Relaxed surfaces of Cm2MoO6 (C2/c)

Miller indices refer to the conventional cell with roughly a = 16.7 Å, b = 11.3 Å, c = 5.5 Å, beta = 108.5°. A slab's termination, or an adsorbate's site, needn't be the most stable one. Unless it was free, the lattice is the bulk crystal's, which may come from another functional.

A (221) slab (Cm24Mo12O72), relaxed in r2SCAN+U with the first 36 atoms held:
108
Lattice="10.1217 0 0 3.5478 15.4146 0 0 0 24.2551" pbc="T T F"
O 6.589 2.719 9.552
O 11.071 7.577 9.557
O 8.727 0.01 9.977
O 2.97 2.224 9.961
O 8.101 10.547 10.044
O 5.585 12.955 9.951
O 7.667 6.745 10.13
O 3.322 5.123 10.217
O 4.621 9.456 10.24
O 11.927 12.792 10.191
O 9.544 14.224 10.635
O 10.954 3.921 10.65
Cm 3.903 11.533 10.738
Cm 3.114 7.786 10.837
Cm 6.747 8.754 10.786
Mo 10.202 10.193 10.78
Cm 7.664 12.64 10.816
Mo 5.032 14.985 10.76
Cm 5.116 1.201 10.929
Cm 9.665 6.055 10.908
Cm 8.877 2.309 11.007
Mo 2.577 3.648 10.966
Cm 6.033 5.088 10.959
Mo 11.296 14.271 10.986
O 11.947 9.92 11.095
O 6.783 15.032 11.11
O 8.159 4.385 11.506
O 9.457 8.719 11.529
O 0.853 1.05 11.555
O 5.113 7.096 11.616
O 4.678 3.295 11.702
O 7.195 0.886 11.794
O 9.809 11.618 11.784
O 4.053 13.832 11.768
O 1.709 6.264 12.189
O 6.191 11.123 12.193
O 7.907 14.761 6.213
O 0.627 1.905 6.727
O 9.569 11.601 6.741
O 7.423 4.141 6.844
O 1.705 6.642 6.773
O 5.362 7.098 6.843
O 6.178 11.007 7.026
O 13.264 13.712 7.032
O 7.069 1.513 7.152
O 4.653 3.021 7.171
O 12.171 9.469 7.211
O 9.585 8.281 7.292
Cm 9.11 0.337 7.624
Cm 11.729 11.977 7.645
Cm 2.8 1.703 7.685
Mo 10.316 3.62 7.663
Cm 3.863 5.679 7.651
Cm 8.271 10.349 7.689
Cm 5.202 12.855 7.685
O 10.524 14.19 7.669
Mo 8.741 14.415 7.685
Mo 6.389 3.049 7.754
Cm 7.364 6.518 7.792
Mo 11.304 7.984 7.762
Cm 4.724 9.243 7.778
O 2.013 3.828 7.862
O 9.586 5.213 7.957
O 6.936 8.779 8.362
O 3.704 11.392 8.412
O 7.869 13.053 8.449
O 5.817 5.035 8.641
O 4.686 0.432 8.657
O 3.335 7.565 8.65
O 9.36 2.527 8.768
O 10.415 10.526 9.024
O 4.843 15.366 8.977
O 2.364 3.316 12.722
O 11.484 13.89 12.768
O 3.419 11.314 12.977
O 9.443 6.278 13.095
O 6.963 8.806 13.105
O 8.093 13.409 13.088
O 4.912 0.788 13.296
O 9.076 2.449 13.334
O 5.844 5.063 13.383
O 3.193 8.629 13.787
O 10.766 10.014 13.885
Cm 8.056 4.598 13.968
Mo 1.477 5.858 13.983
Cm 5.416 7.322 13.954
Mo 6.39 10.793 13.991
Cm 7.578 0.987 14.06
Cm 1.051 1.863 14.1
Cm 4.509 3.493 14.057
Cm 8.916 8.163 14.096
Mo 2.463 10.221 14.082
Cm 9.979 12.139 14.061
Cm 3.669 13.504 14.122
Mo 7.587 14.841 14.06
O 5.804 15.066 14.077
O 10.731 4.375 14.536
O 3.196 5.562 14.453
O 8.126 10.82 14.575
O 5.71 12.327 14.593
O 9.637 0.129 14.713
O 6.602 2.835 14.719
O 7.418 6.744 14.903
O 5.356 9.7 14.901
O 3.212 2.239 15.004
O 11.075 7.201 14.972
O 12.153 11.936 15.018
O 8.421 14.496 15.532

A (221) slab with OH added as an adsorbate (Cm24HMo12O73, net moment 1 μB), relaxed in r2SCAN+U with the first 36 atoms held:
110
Lattice="10.1217 0 0 3.5478 15.4146 0 0 0 24.2551" pbc="T T F"
O 7.907 14.761 6.218
O 0.627 1.905 6.732
O 9.569 11.601 6.745
O 7.423 4.141 6.849
O 1.705 6.642 6.778
O 5.362 7.098 6.847
O 6.178 11.007 7.031
O 13.264 13.712 7.037
O 7.069 1.513 7.157
O 4.653 3.021 7.176
O 12.171 9.469 7.215
O 9.585 8.281 7.296
Cm 9.11 0.337 7.628
Cm 2.8 1.703 7.69
Mo 10.316 3.62 7.668
Cm 3.863 5.679 7.655
Cm 8.271 10.349 7.693
Cm 11.729 11.977 7.65
Cm 5.202 12.855 7.69
O 10.524 14.19 7.674
Mo 8.741 14.415 7.69
Mo 6.389 3.049 7.759
Cm 7.364 6.518 7.797
Mo 11.304 7.984 7.767
Cm 4.724 9.243 7.782
O 2.013 3.828 7.866
O 9.586 5.213 7.962
O 6.936 8.779 8.367
O 3.704 11.392 8.416
O 7.869 13.053 8.454
O 5.817 5.035 8.646
O 4.686 0.432 8.662
O 3.335 7.565 8.655
O 9.36 2.527 8.773
O 10.415 10.526 9.029
O 4.843 15.366 8.982
O 11.042 7.575 9.549
O 6.602 2.678 9.573
O 2.965 2.247 9.916
O 8.143 10.588 10.049
O 5.499 12.991 9.969
O 12.323 15.373 9.953
O 7.63 6.704 10.076
O 4.687 9.456 10.174
O 11.896 12.771 10.176
O 3.392 5.186 10.255
O 9.572 14.23 10.519
O 10.968 4.009 10.558
Cm 6.792 8.759 10.807
Mo 10.187 10.162 10.794
Cm 3.9 11.475 10.751
Cm 7.609 12.592 10.846
Mo 5.004 14.986 10.761
Cm 5.153 1.253 10.874
Mo 2.585 3.723 10.918
Cm 5.994 5.089 10.949
Cm 9.678 6.095 10.896
Cm 3.116 7.76 10.888
Cm 8.85 2.353 11.023
Mo 11.287 14.257 10.982
O 11.931 9.882 11.127
O 6.718 15.03 11.217
O 9.413 8.696 11.492
O 0.873 1.055 11.607
O 8.093 4.391 11.6
O 4.629 3.259 11.685
O 5.18 7.14 11.7
O 7.265 0.853 11.783
O 3.989 13.865 11.812
O 9.812 11.577 11.857
O 6.187 11.155 12.189
O 1.777 6.25 12.262
O 2.328 3.416 12.665
O 11.41 13.899 12.769
O 8.059 13.418 13.034
O 9.471 6.287 13.089
O 6.989 8.836 13.117
O 3.394 11.241 13.065
O 4.933 0.812 13.239
O 9.085 2.458 13.337
O 5.829 5.043 13.39
O 3.133 8.678 13.529
Cm 1.059 1.832 14.042
Cm 4.515 3.481 14.046
Cm 8.063 4.575 13.967
Mo 1.512 5.835 14.039
Cm 5.435 7.296 13.987
Mo 6.417 10.731 13.997
Mo 7.671 14.85 14.037
Cm 7.591 0.959 14.059
Cm 8.944 8.14 14.128
O 10.834 10.01 14.063
Cm 10.001 12.247 14.101
Cm 3.64 13.5 14.138
Mo 2.5 10.179 14.229
O 5.906 15.026 14.231
O 3.23 5.565 14.53
O 10.747 4.362 14.567
O 8.118 10.84 14.575
O 5.635 12.197 14.619
O 9.67 0.158 14.694
O 6.603 2.816 14.701
O 3.225 2.227 14.949
O 7.436 6.737 14.895
O 12.048 12.178 14.899
O 11.089 7.184 15.007
O 5.481 9.566 14.997
O 8.698 14.432 15.392
H 4.132 9.819 15.875
O 3.15 9.989 15.95

A (221) slab with O added as an adsorbate (Cm24Mo12O73, net moment 1.3 μB), relaxed in r2SCAN+U with the first 36 atoms held:
109
Lattice="10.1217 0 0 3.5478 15.4146 0 0 0 24.2551" pbc="T T F"
O 7.907 14.761 6.218
O 0.627 1.905 6.732
O 9.569 11.601 6.745
O 7.423 4.141 6.849
O 1.705 6.642 6.778
O 5.362 7.098 6.847
O 6.178 11.007 7.031
O 13.264 13.712 7.037
O 7.069 1.513 7.157
O 4.653 3.021 7.176
O 12.171 9.469 7.215
O 9.585 8.281 7.296
Cm 9.11 0.337 7.628
Cm 2.8 1.703 7.69
Mo 10.316 3.62 7.668
Cm 3.863 5.679 7.655
Cm 8.271 10.349 7.693
Cm 11.729 11.977 7.65
Cm 5.202 12.855 7.69
O 10.524 14.19 7.674
Mo 8.741 14.415 7.69
Mo 6.389 3.049 7.759
Cm 7.364 6.518 7.797
Mo 11.304 7.984 7.767
Cm 4.724 9.243 7.782
O 2.013 3.828 7.866
O 9.586 5.213 7.962
O 6.936 8.779 8.367
O 3.704 11.392 8.416
O 7.869 13.053 8.454
O 5.817 5.035 8.646
O 4.686 0.432 8.662
O 3.335 7.565 8.655
O 9.36 2.527 8.773
O 10.415 10.526 9.029
O 4.843 15.366 8.982
O 11.05 7.571 9.546
O 6.599 2.685 9.573
O 2.96 2.247 9.915
O 12.323 15.385 9.945
O 8.134 10.581 10.032
O 5.501 12.994 9.968
O 7.627 6.707 10.063
O 4.704 9.452 10.147
O 3.388 5.185 10.245
O 11.903 12.77 10.152
O 10.957 4.01 10.54
O 9.572 14.238 10.507
Cm 6.799 8.772 10.8
Mo 10.202 10.161 10.79
Cm 3.92 11.468 10.807
Mo 5.002 14.983 10.764
Cm 5.149 1.241 10.889
Mo 2.572 3.725 10.907
Cm 5.987 5.076 10.938
Cm 9.672 6.095 10.882
Cm 3.109 7.758 10.928
Cm 7.619 12.601 10.859
Cm 8.845 2.346 11.014
Mo 11.291 14.249 10.965
O 11.949 9.906 11.113
O 6.718 15.03 11.224
O 9.423 8.687 11.472
O 0.862 1.063 11.598
O 8.083 4.395 11.595
O 4.626 3.265 11.678
O 5.186 7.121 11.655
O 7.263 0.868 11.779
O 9.806 11.595 11.807
O 3.985 13.868 11.805
O 6.213 11.142 12.143
O 1.726 6.221 12.231
O 2.32 3.426 12.654
O 11.413 13.902 12.737
O 9.424 6.266 13.075
O 7.014 8.757 13.057
O 3.537 11.234 13.128
O 8.089 13.423 13.068
O 4.952 0.829 13.258
O 9.061 2.492 13.335
O 5.832 5.049 13.362
O 3.178 8.558 13.357
Cm 5.423 7.327 13.942
O 10.811 9.968 13.948
Cm 1.042 1.818 14.028
Cm 4.512 3.49 14.029
Cm 8.064 4.596 13.951
Mo 1.502 5.813 14.02
Mo 6.388 10.783 13.981
Mo 7.635 14.87 14.035
Cm 7.587 0.962 14.052
Cm 8.943 8.179 14.107
Cm 10.02 12.142 14.081
O 5.866 15.084 14.147
Mo 2.527 10.047 14.177
Cm 3.631 13.449 14.157
O 3.216 5.53 14.501
O 10.704 4.364 14.559
O 8.103 10.756 14.558
O 5.727 12.292 14.621
O 9.646 0.172 14.655
O 6.657 2.89 14.689
O 3.212 2.257 14.933
O 7.452 6.676 14.866
O 5.449 9.6 14.862
O 12.027 12.197 14.859
O 11.088 7.171 14.97
O 8.524 14.538 15.481
O 2.913 9.828 15.8

A (221) slab with O added as an adsorbate (Cm24Mo12O73), relaxed in r2SCAN+U with the first 36 atoms held:
109
Lattice="10.1217 0 0 3.5478 15.4146 0 0 0 24.2551" pbc="T T F"
O 7.907 14.761 6.218
O 0.627 1.905 6.732
O 9.569 11.601 6.745
O 7.423 4.141 6.849
O 1.705 6.642 6.778
O 5.362 7.098 6.847
O 6.178 11.007 7.031
O 13.264 13.712 7.037
O 7.069 1.513 7.157
O 4.653 3.021 7.176
O 12.171 9.469 7.215
O 9.585 8.281 7.296
Cm 9.11 0.337 7.628
Cm 2.8 1.703 7.69
Mo 10.316 3.62 7.668
Cm 3.863 5.679 7.655
Cm 8.271 10.349 7.693
Cm 11.729 11.977 7.65
Cm 5.202 12.855 7.69
O 10.524 14.19 7.674
Mo 8.741 14.415 7.69
Mo 6.389 3.049 7.759
Cm 7.364 6.518 7.797
Mo 11.304 7.984 7.767
Cm 4.724 9.243 7.782
O 2.013 3.828 7.866
O 9.586 5.213 7.962
O 6.936 8.779 8.367
O 3.704 11.392 8.416
O 7.869 13.053 8.454
O 5.817 5.035 8.646
O 4.686 0.432 8.662
O 3.335 7.565 8.655
O 9.36 2.527 8.773
O 10.415 10.526 9.029
O 4.843 15.366 8.982
O 11.045 7.565 9.544
O 6.598 2.652 9.572
O 2.98 2.257 9.932
O 8.137 10.611 10.033
O 5.511 13.015 9.962
O 12.273 15.366 9.969
O 7.622 6.723 10.079
O 4.688 9.457 10.154
O 11.89 12.755 10.182
O 3.383 5.172 10.327
O 9.578 14.218 10.527
O 10.973 4.003 10.625
Cm 3.934 11.486 10.724
Cm 6.794 8.785 10.822
Mo 10.194 10.16 10.788
Cm 7.624 12.61 10.839
Mo 4.999 15.003 10.764
Cm 5.139 1.242 10.902
Cm 9.659 6.113 10.916
Cm 3.116 7.76 10.867
Cm 8.792 2.356 11.024
Mo 2.578 3.696 10.97
Cm 5.995 5.143 10.975
Mo 11.287 14.226 11.006
O 11.933 9.856 11.134
O 6.712 15.049 11.264
O 9.391 8.704 11.439
O 0.811 1.068 11.541
O 8.101 4.407 11.593
O 4.701 3.267 11.709
O 5.159 7.207 11.71
O 7.215 0.822 11.833
O 9.804 11.593 11.837
O 3.965 13.884 11.796
O 6.19 11.185 12.141
O 1.773 6.279 12.308
O 2.378 3.279 12.708
O 11.42 13.825 12.804
O 3.434 11.275 12.972
O 8.149 13.437 13.049
O 9.402 6.371 13.081
O 6.99 8.886 13.15
O 9.005 2.454 13.348
O 4.803 0.886 13.384
O 5.894 5.189 13.387
O 3.2 8.597 13.89
O 10.785 9.999 13.91
Cm 4.583 3.514 14.005
Cm 8.044 4.663 13.99
Cm 5.453 7.361 14.017
Mo 6.408 10.833 13.969
Mo 7.546 14.826 14.029
Cm 7.527 0.977 14.086
Cm 0.908 1.843 14.111
Mo 1.509 5.857 14.076
Mo 2.485 10.208 14.113
Cm 10.011 12.144 14.065
Cm 3.651 13.492 14.104
O 5.782 15.123 14.12
Cm 8.931 8.193 14.188
O 10.696 4.384 14.489
O 5.752 12.406 14.512
O 3.196 5.505 14.581
O 8.121 10.876 14.593
O 9.569 0.115 14.687
O 6.598 2.861 14.734
O 5.347 9.806 14.911
O 7.447 6.81 15.002
O 12.194 11.915 15.04
O 11.05 7.176 15.069
O 2.973 2.291 15.448
O 8.352 14.505 15.517
O 1.922 2.304 16.259

A (221) slab with O added as an adsorbate (Cm24Mo12O73, net moment 1.4 μB), relaxed in r2SCAN+U with the first 36 atoms held:
109
Lattice="10.1217 0 0 3.5478 15.4146 0 0 0 24.2551" pbc="T T F"
O 7.907 14.761 6.218
O 0.627 1.905 6.732
O 9.569 11.601 6.745
O 7.423 4.141 6.849
O 1.705 6.642 6.778
O 5.362 7.098 6.847
O 6.178 11.007 7.031
O 13.264 13.712 7.037
O 7.069 1.513 7.157
O 4.653 3.021 7.176
O 12.171 9.469 7.215
O 9.585 8.281 7.296
Cm 9.11 0.337 7.628
Cm 2.8 1.703 7.69
Mo 10.316 3.62 7.668
Cm 3.863 5.679 7.655
Cm 8.271 10.349 7.693
Cm 11.729 11.977 7.65
Cm 5.202 12.855 7.69
O 10.524 14.19 7.674
Mo 8.741 14.415 7.69
Mo 6.389 3.049 7.759
Cm 7.364 6.518 7.797
Mo 11.304 7.984 7.767
Cm 4.724 9.243 7.782
O 2.013 3.828 7.866
O 9.586 5.213 7.962
O 6.936 8.779 8.367
O 3.704 11.392 8.416
O 7.869 13.053 8.454
O 5.817 5.035 8.646
O 4.686 0.432 8.662
O 3.335 7.565 8.655
O 9.36 2.527 8.773
O 10.415 10.526 9.029
O 4.843 15.366 8.982
O 11.051 7.567 9.544
O 6.596 2.688 9.574
O 2.962 2.251 9.916
O 12.318 15.396 9.934
O 8.123 10.59 10.041
O 5.499 12.98 9.966
O 7.632 6.709 10.057
O 11.903 12.769 10.115
O 3.395 5.186 10.228
O 4.693 9.457 10.158
O 10.96 4.012 10.53
O 9.56 14.237 10.499
Cm 6.802 8.768 10.796
Mo 10.205 10.17 10.794
Cm 3.903 11.48 10.795
Mo 4.988 14.991 10.773
Cm 5.143 1.236 10.894
Mo 2.572 3.732 10.9
Cm 5.997 5.063 10.93
Cm 9.672 6.094 10.877
Cm 3.121 7.734 10.898
Cm 7.609 12.607 10.871
Mo 11.287 14.248 10.935
Cm 8.836 2.343 11.012
O 11.951 9.876 11.137
O 6.709 15.028 11.235
O 9.421 8.698 11.48
O 0.851 1.079 11.59
O 8.094 4.405 11.584
O 5.2 7.11 11.638
O 4.63 3.269 11.675
O 7.256 0.868 11.782
O 9.821 11.602 11.799
O 3.977 13.873 11.794
O 1.731 6.195 12.21
O 6.136 11.162 12.169
O 2.324 3.438 12.649
O 11.446 13.901 12.69
O 9.432 6.281 13.071
O 7.025 8.754 13.053
O 8.077 13.435 13.097
O 3.259 11.294 13.182
O 4.95 0.845 13.266
O 9.051 2.521 13.325
O 5.851 5.041 13.352
O 3.211 8.416 13.35
Cm 8.082 4.601 13.946
Cm 5.457 7.308 13.924
Cm 1.04 1.86 14.024
Cm 4.523 3.484 14.024
Mo 1.519 5.824 14.003
O 10.821 10.014 13.97
Mo 6.348 10.814 13.996
Mo 7.589 14.902 14.036
Cm 7.577 0.977 14.065
Cm 8.942 8.195 14.097
Mo 2.522 9.9 14.101
Cm 10.01 12.221 14.124
O 5.822 15.118 14.114
Cm 3.501 13.527 14.246
O 3.225 5.522 14.491
O 10.706 4.392 14.561
O 8.054 10.779 14.587
O 5.642 12.292 14.636
O 9.651 0.267 14.673
O 6.664 2.9 14.703
O 5.354 9.605 14.787
O 3.215 2.264 14.934
O 7.475 6.677 14.871
O 11.132 7.217 14.924
O 11.771 12.802 15.115
O 8.397 14.591 15.522
O 2.869 9.949 15.747

A (221) slab with O2H added as an adsorbate (Cm24HMo12O74, net moment 1 μB), relaxed in r2SCAN+U with the first 36 atoms held:
111
Lattice="10.1217 0 0 3.5478 15.4146 0 0 0 24.2551" pbc="T T F"
O 7.907 14.761 6.218
O 0.627 1.905 6.732
O 9.569 11.601 6.745
O 7.423 4.141 6.849
O 1.705 6.642 6.778
O 5.362 7.098 6.847
O 6.178 11.007 7.031
O 13.264 13.712 7.037
O 7.069 1.513 7.157
O 4.653 3.021 7.176
O 12.171 9.469 7.215
O 9.585 8.281 7.296
Cm 9.11 0.337 7.628
Cm 2.8 1.703 7.69
Mo 10.316 3.62 7.668
Cm 3.863 5.679 7.655
Cm 8.271 10.349 7.693
Cm 11.729 11.977 7.65
Cm 5.202 12.855 7.69
O 10.524 14.19 7.674
Mo 8.741 14.415 7.69
Mo 6.389 3.049 7.759
Cm 7.364 6.518 7.797
Mo 11.304 7.984 7.767
Cm 4.724 9.243 7.782
O 2.013 3.828 7.866
O 9.586 5.213 7.962
O 6.936 8.779 8.367
O 3.704 11.392 8.416
O 7.869 13.053 8.454
O 5.817 5.035 8.646
O 4.686 0.432 8.662
O 3.335 7.565 8.655
O 9.36 2.527 8.773
O 10.415 10.526 9.029
O 4.843 15.366 8.982
O 11.043 7.565 9.547
O 6.605 2.676 9.575
O 2.966 2.246 9.918
O 8.136 10.599 10.041
O 5.499 13.003 9.969
O 12.322 15.371 9.958
O 7.631 6.701 10.076
O 4.69 9.454 10.172
O 11.902 12.775 10.176
O 3.388 5.186 10.266
O 9.589 14.236 10.528
O 10.963 4.012 10.561
Cm 6.799 8.764 10.794
Mo 10.202 10.164 10.788
Cm 3.906 11.471 10.756
Mo 5.009 14.978 10.758
Cm 5.158 1.249 10.883
Mo 2.58 3.72 10.92
Cm 9.674 6.102 10.906
Cm 3.115 7.766 10.891
Cm 7.629 12.609 10.853
Cm 8.846 2.358 11.026
Cm 5.985 5.094 10.953
Mo 11.302 14.252 10.997
O 11.951 9.893 11.074
O 6.725 15.028 11.219
O 9.416 8.696 11.467
O 0.865 1.051 11.596
O 8.086 4.401 11.615
O 4.63 3.257 11.691
O 5.178 7.144 11.695
O 7.278 0.841 11.797
O 9.805 11.611 11.807
O 3.979 13.863 11.808
O 6.18 11.191 12.154
O 1.773 6.246 12.284
O 2.322 3.409 12.665
O 11.43 13.859 12.791
O 9.482 6.307 13.107
O 6.996 8.841 13.095
O 3.413 11.206 13.077
O 8.109 13.417 13.091
O 4.947 0.808 13.245
O 9.074 2.464 13.344
O 5.802 5.063 13.401
O 3.108 8.637 13.498
O 10.873 10.021 13.785
Cm 1.049 1.809 14.027
Cm 4.505 3.482 14.047
Cm 8.04 4.597 13.972
Cm 5.428 7.349 13.974
Mo 6.401 10.801 13.963
Mo 7.618 14.872 14.035
Cm 7.578 0.973 14.066
Mo 1.49 5.846 14.053
Cm 8.92 8.18 14.111
Cm 10.038 12.155 14.051
Cm 3.644 13.491 14.126
O 5.835 15.059 14.108
Mo 2.517 10.143 14.252
O 10.734 4.375 14.56
O 3.189 5.562 14.556
O 8.124 10.812 14.558
O 5.705 12.31 14.587
O 9.645 0.136 14.694
O 6.595 2.837 14.704
O 5.349 9.686 14.83
O 3.212 2.214 14.937
O 7.421 6.77 14.889
O 12.106 12.025 14.965
O 11.075 7.199 15.077
O 8.48 14.563 15.499
O 3.128 9.641 16.022
H 11.73 8.432 16.054
O 11.845 9.393 16.301

A (221) slab with O2H added as an adsorbate (Cm24HMo12O74, net moment 1 μB), relaxed in r2SCAN+U with the first 36 atoms held:
111
Lattice="10.1217 0 0 3.5478 15.4146 0 0 0 24.2551" pbc="T T F"
O 7.907 14.761 6.218
O 0.627 1.905 6.732
O 9.569 11.601 6.745
O 7.423 4.141 6.849
O 1.705 6.642 6.778
O 5.362 7.098 6.847
O 6.178 11.007 7.031
O 13.264 13.712 7.037
O 7.069 1.513 7.157
O 4.653 3.021 7.176
O 12.171 9.469 7.215
O 9.585 8.281 7.296
Cm 9.11 0.337 7.628
Cm 2.8 1.703 7.69
Mo 10.316 3.62 7.668
Cm 3.863 5.679 7.655
Cm 8.271 10.349 7.693
Cm 11.729 11.977 7.65
Cm 5.202 12.855 7.69
O 10.524 14.19 7.674
Mo 8.741 14.415 7.69
Mo 6.389 3.049 7.759
Cm 7.364 6.518 7.797
Mo 11.304 7.984 7.767
Cm 4.724 9.243 7.782
O 2.013 3.828 7.866
O 9.586 5.213 7.962
O 6.936 8.779 8.367
O 3.704 11.392 8.416
O 7.869 13.053 8.454
O 5.817 5.035 8.646
O 4.686 0.432 8.662
O 3.335 7.565 8.655
O 9.36 2.527 8.773
O 10.415 10.526 9.029
O 4.843 15.366 8.982
O 11.043 7.583 9.549
O 6.602 2.675 9.575
O 2.974 2.248 9.917
O 12.325 15.369 9.949
O 5.474 12.992 9.978
O 7.639 6.704 10.067
O 8.134 10.596 10.052
O 3.407 5.18 10.239
O 4.679 9.466 10.186
O 11.894 12.767 10.157
O 10.972 4.006 10.543
O 9.567 14.224 10.514
Cm 6.793 8.75 10.798
Mo 10.198 10.158 10.787
Cm 3.867 11.467 10.795
Cm 7.597 12.602 10.835
Mo 4.998 14.987 10.762
Cm 5.156 1.246 10.882
Mo 2.586 3.729 10.909
Cm 6.006 5.073 10.943
Cm 9.68 6.094 10.894
Cm 3.13 7.74 10.884
Cm 8.841 2.348 11.02
Mo 11.285 14.25 10.973
O 11.94 9.885 11.131
O 6.716 15.028 11.22
O 9.425 8.697 11.487
O 0.864 1.065 11.584
O 8.105 4.398 11.594
O 4.641 3.251 11.693
O 5.208 7.121 11.67
O 7.27 0.834 11.789
O 9.81 11.578 11.838
O 3.982 13.874 11.83
O 1.778 6.211 12.226
O 6.096 11.189 12.162
O 2.336 3.435 12.658
O 11.422 13.864 12.747
O 9.479 6.303 13.087
O 7.019 8.841 13.096
O 8.074 13.409 13.061
O 4.949 0.79 13.25
O 9.071 2.48 13.321
O 3.139 11.369 13.26
O 5.843 5.047 13.391
O 3.237 8.55 13.352
Cm 1.059 1.894 14.032
Cm 4.534 3.476 14.044
Cm 8.076 4.585 13.964
Mo 1.524 5.845 14.012
Cm 5.46 7.311 13.954
Mo 6.361 10.798 13.959
Cm 9.934 12.243 14.048
Mo 7.584 14.872 14.016
Cm 7.604 0.953 14.075
Cm 8.939 8.166 14.129
O 10.917 10.093 14.121
O 5.805 15.076 14.087
Cm 3.672 13.6 14.161
Mo 2.584 9.932 14.259
O 3.233 5.554 14.506
O 10.738 4.396 14.579
O 8.088 10.832 14.56
O 5.688 12.309 14.597
O 9.713 0.249 14.69
O 6.617 2.814 14.703
O 5.267 9.672 14.754
O 3.244 2.206 14.93
O 7.456 6.765 14.905
O 11.158 7.251 14.935
O 11.673 13.113 15.293
O 8.418 14.508 15.48
O 3.121 10.864 15.885
O 2.799 9.455 16.079
H 11.835 12.719 16.158

A (221) slab with O2H added as an adsorbate (Cm24HMo12O74, net moment 2 μB), relaxed in r2SCAN+U with the first 36 atoms held:
111
Lattice="10.1217 0 0 3.5478 15.4146 0 0 0 24.2551" pbc="T T F"
O 7.907 14.761 6.218
O 0.627 1.905 6.732
O 9.569 11.601 6.745
O 7.423 4.141 6.849
O 1.705 6.642 6.778
O 5.362 7.098 6.847
O 6.178 11.007 7.031
O 13.264 13.712 7.037
O 7.069 1.513 7.157
O 4.653 3.021 7.176
O 12.171 9.469 7.215
O 9.585 8.281 7.296
Cm 9.11 0.337 7.628
Cm 2.8 1.703 7.69
Mo 10.316 3.62 7.668
Cm 3.863 5.679 7.655
Cm 8.271 10.349 7.693
Cm 11.729 11.977 7.65
Cm 5.202 12.855 7.69
O 10.524 14.19 7.674
Mo 8.741 14.415 7.69
Mo 6.389 3.049 7.759
Cm 7.364 6.518 7.797
Mo 11.304 7.984 7.767
Cm 4.724 9.243 7.782
O 2.013 3.828 7.866
O 9.586 5.213 7.962
O 6.936 8.779 8.367
O 3.704 11.392 8.416
O 7.869 13.053 8.454
O 5.817 5.035 8.646
O 4.686 0.432 8.662
O 3.335 7.565 8.655
O 9.36 2.527 8.773
O 10.415 10.526 9.029
O 4.843 15.366 8.982
O 11.06 7.542 9.539
O 6.612 2.684 9.568
O 2.988 2.262 9.919
O 12.353 15.354 9.908
O 5.467 12.99 9.984
O 7.635 6.707 10.067
O 8.125 10.611 10.062
O 11.893 12.735 10.087
O 4.679 9.453 10.158
O 3.429 5.167 10.252
O 9.588 14.219 10.463
O 10.992 3.996 10.573
Mo 4.987 14.96 10.744
Cm 6.796 8.775 10.808
Mo 10.155 10.199 10.798
Cm 3.85 11.467 10.792
Cm 5.181 1.184 10.899
Mo 2.602 3.715 10.928
Cm 6.025 5.07 10.942
Cm 9.683 6.083 10.879
Cm 3.118 7.746 10.896
Cm 7.597 12.671 10.942
Mo 11.308 14.225 10.92
Cm 8.85 2.32 11.002
O 11.902 9.89 11.114
O 6.715 15.054 11.113
O 9.419 8.703 11.476
O 0.837 1.045 11.573
O 8.136 4.386 11.558
O 5.192 7.116 11.638
O 7.313 0.804 11.749
O 4.723 3.253 11.661
O 3.919 13.845 11.774
O 9.755 11.614 11.854
O 1.801 6.14 12.233
O 6.074 11.147 12.185
O 2.415 3.323 12.674
O 11.45 13.835 12.67
O 9.458 6.279 13.065
O 7.036 8.761 13.088
O 8.059 13.64 13.062
O 5.074 0.833 13.239
O 3.079 11.368 13.164
O 9.073 2.452 13.303
O 5.984 5.077 13.307
O 3.175 8.555 13.34
O 5.653 14.859 13.803
Cm 1.01 1.742 13.948
Cm 4.657 3.307 13.948
Cm 8.116 4.576 13.934
Cm 5.501 7.239 13.935
Cm 7.586 0.86 14.048
Mo 1.596 5.772 14.02
O 10.833 10.119 14.044
Mo 6.293 10.772 13.994
Cm 8.964 8.159 14.111
Cm 9.661 12.443 14.056
Cm 3.603 13.541 14.109
Mo 2.48 9.959 14.193
Mo 7.402 15.207 14.213
O 10.778 4.334 14.546
O 3.294 5.449 14.507
O 8.014 10.824 14.585
O 5.563 12.227 14.649
O 9.705 0.22 14.686
O 6.72 2.809 14.704
O 5.263 9.577 14.768
O 3.267 1.455 14.886
O 7.518 6.693 14.915
O 11.199 7.18 14.922
O 11.356 13.56 15.208
O 8.188 14.439 15.552
O 3.059 11.001 15.732
O 2.655 9.642 16.055
H 11.382 13.542 16.17
